Relaxed surfaces of TmTa2Sn2Pt15 (R-3m)

Miller indices refer to the conventional cell with roughly a = 5.7 Å, c = 34.6 Å. A slab's termination, or an adsorbate's site, needn't be the most stable one. Unless it was free, the lattice is the bulk crystal's, which may come from another functional.

A (0001) slab (15 Pt, 2 Sn, 2 Ta and 1 Tm atoms), relaxed in r2SCAN:
20
Lattice="5.6667 0 0 -2.8333 4.9075 0 0 0 24.6253" pbc="T T F"
Sn 0 0 7.448
Pt 2.833 0.039 7.784
Pt 1.45 2.434 7.784
Pt 4.216 2.434 7.784
Pt 0 1.623 10.021
Ta 2.833 1.636 9.957
Pt -1.428 4.096 10.021
Pt 1.428 4.096 10.021
Pt 1.417 0.818 12.313
Pt 4.25 0.818 12.313
Tm 0 3.272 12.313
Pt 2.833 3.272 12.313
Pt 2.833 0.013 14.604
Pt 1.428 2.447 14.604
Pt 4.239 2.447 14.604
Ta 0 0 14.668
Pt 0 1.597 16.841
Pt -1.45 4.109 16.841
Pt 1.45 4.109 16.841
Sn 2.833 1.636 17.177

A (0001) slab with H added as an adsorbate (1 H, 15 Pt, 2 Sn, 2 Ta and 1 Tm atoms), relaxed in r2SCAN with the first 12 atoms held:
21
Lattice="5.6667 0 0 -2.8333 4.9075 0 0 0 24.6253" pbc="T T F"
Sn 0 0 6.198
Pt 2.833 0.039 6.534
Pt 1.45 2.434 6.534
Pt 4.216 2.434 6.534
Ta 2.833 1.636 8.707
Pt 0 1.623 8.771
Pt -1.428 4.096 8.771
Pt 1.428 4.096 8.771
Pt 1.417 0.818 11.063
Pt 4.25 0.818 11.063
Tm 0 3.272 11.063
Pt 2.833 3.272 11.063
Ta 0.001 0.001 13.345
Pt 2.833 0.012 13.363
Pt 1.427 2.447 13.363
Pt 4.239 2.447 13.364
Pt 0 1.609 15.623
Pt -1.44 4.103 15.623
Pt 1.44 4.103 15.623
Sn 2.833 1.636 15.834
H 2.83 4.906 16.591

A (0001) slab with H added as an adsorbate (1 H, 15 Pt, 2 Sn, 2 Ta and 1 Tm atoms), relaxed in r2SCAN with the first 12 atoms held:
21
Lattice="5.6667 0 0 -2.8333 4.9075 0 0 0 24.6253" pbc="T T F"
Sn 0 0 6.198
Pt 2.833 0.039 6.534
Pt 1.45 2.434 6.534
Pt 4.216 2.434 6.534
Ta 2.833 1.636 8.707
Pt 0 1.623 8.771
Pt -1.428 4.096 8.771
Pt 1.428 4.096 8.771
Pt 1.417 0.818 11.063
Pt 4.25 0.818 11.063
Tm 0 3.272 11.063
Pt 2.833 3.272 11.063
Ta 0 0 13.348
Pt 2.833 0.016 13.362
Pt 1.43 2.446 13.362
Pt 4.236 2.446 13.362
Pt 0 1.565 15.634
Pt -1.478 4.124 15.634
Pt 1.477 4.125 15.634
Sn 2.833 1.636 15.945
H 0 3.272 16.292

A (0001) slab with S added as an adsorbate (15 Pt, 1 S, 2 Sn, 2 Ta and 1 Tm atoms), relaxed in r2SCAN with the first 12 atoms held:
21
Lattice="5.6667 0 0 -2.8333 4.9075 0 0 0 24.6253" pbc="T T F"
Sn 0 0 6.198
Pt 2.833 0.039 6.534
Pt 1.45 2.434 6.534
Pt 4.216 2.434 6.534
Ta 2.833 1.636 8.707
Pt 0 1.623 8.771
Pt -1.428 4.096 8.771
Pt 1.428 4.096 8.771
Pt 1.417 0.818 11.063
Pt 4.25 0.818 11.063
Tm 0 3.272 11.063
Pt 2.833 3.272 11.063
Pt 2.816 0.031 13.349
Pt 1.435 2.423 13.349
Pt 4.243 2.45 13.395
Ta 2.82 4.9 13.366
Pt 1.424 4.094 15.511
Pt -0.011 1.615 15.602
Pt -1.441 4.09 15.602
Sn 2.977 1.719 16.042
S 1.183 0.683 17.449

A (0001) slab with S added as an adsorbate (15 Pt, 1 S, 2 Sn, 2 Ta and 1 Tm atoms), relaxed in r2SCAN with the first 12 atoms held:
21
Lattice="5.6667 0 0 -2.8333 4.9075 0 0 0 24.6253" pbc="T T F"
Sn 0 0 6.198
Pt 2.833 0.039 6.534
Pt 1.45 2.434 6.534
Pt 4.216 2.434 6.534
Ta 2.833 1.636 8.707
Pt 0 1.623 8.771
Pt -1.428 4.096 8.771
Pt 1.428 4.096 8.771
Pt 1.417 0.818 11.063
Pt 4.25 0.818 11.063
Tm 0 3.272 11.063
Pt 2.833 3.272 11.063
Ta 0 0 13.35
Pt -1.413 2.456 13.364
Pt 1.413 2.456 13.364
Pt 0 4.904 13.364
Pt 0 1.618 15.638
Pt -1.432 4.098 15.638
Pt 1.432 4.098 15.638
Sn 2.833 1.636 15.748
S 0 0 17.395

A (0001) slab (15 Pt, 2 Sn, 2 Ta and 1 Tm atoms), relaxed in HSE06+D4 with the first 12 atoms held:
20
Lattice="5.6667 0 0 -2.8333 4.9075 0 0 0 24.6253" pbc="T T F"
Sn 0 0 6.198
Pt 2.833 0.039 6.534
Pt 1.45 2.434 6.534
Pt 4.216 2.434 6.534
Ta 2.833 1.636 8.707
Pt 0 1.623 8.771
Pt -1.428 4.096 8.771
Pt 1.428 4.096 8.771
Pt 1.417 0.818 11.063
Pt 4.25 0.818 11.063
Tm 0 3.272 11.063
Pt 2.833 3.272 11.063
Pt 2.833 0.014 13.318
Pt 1.428 2.447 13.318
Pt 4.238 2.447 13.318
Ta 0 0 13.375
Pt 0 1.594 15.529
Pt -1.453 4.111 15.529
Pt 1.453 4.111 15.529
Sn 2.833 1.636 15.79

A (0001) slab with H added as an adsorbate (1 H, 15 Pt, 2 Sn, 2 Ta and 1 Tm atoms), relaxed in HSE06+D4 with the first 12 atoms held:
21
Lattice="5.6667 0 0 -2.8333 4.9075 0 0 0 24.6253" pbc="T T F"
Sn 0 0 6.198
Pt 2.833 0.039 6.534
Pt 1.45 2.434 6.534
Pt 4.216 2.434 6.534
Ta 2.833 1.636 8.707
Pt 0 1.623 8.771
Pt -1.428 4.096 8.771
Pt 1.428 4.096 8.771
Pt 1.417 0.818 11.063
Pt 4.25 0.818 11.063
Tm 0 3.272 11.063
Pt 2.833 3.272 11.063
Ta 0.001 0 13.3
Pt 2.833 0.002 13.325
Pt 1.418 2.453 13.325
Pt 4.248 2.453 13.325
Pt 0 1.596 15.565
Pt -1.451 4.109 15.565
Pt 1.451 4.109 15.565
Sn 2.833 1.636 15.651
H 2.831 4.906 16.548

A (0001) slab with S added as an adsorbate (15 Pt, 1 S, 2 Sn, 2 Ta and 1 Tm atoms), relaxed in HSE06+D4 with the first 12 atoms held:
21
Lattice="5.6667 0 0 -2.8333 4.9075 0 0 0 24.6253" pbc="T T F"
Sn 0 0 6.198
Pt 2.833 0.039 6.534
Pt 1.45 2.434 6.534
Pt 4.216 2.434 6.534
Ta 2.833 1.636 8.707
Pt 0 1.623 8.771
Pt -1.428 4.096 8.771
Pt 1.428 4.096 8.771
Pt 1.417 0.818 11.063
Pt 4.25 0.818 11.063
Tm 0 3.272 11.063
Pt 2.833 3.272 11.063
Pt 2.812 0.032 13.318
Pt 1.434 2.419 13.318
Ta 2.811 4.894 13.324
Pt 4.241 2.449 13.35
Pt -0.039 1.608 15.534
Pt -1.46 4.07 15.534
Pt 1.418 4.09 15.458
Sn 2.945 1.7 15.883
S 1.198 0.692 17.327
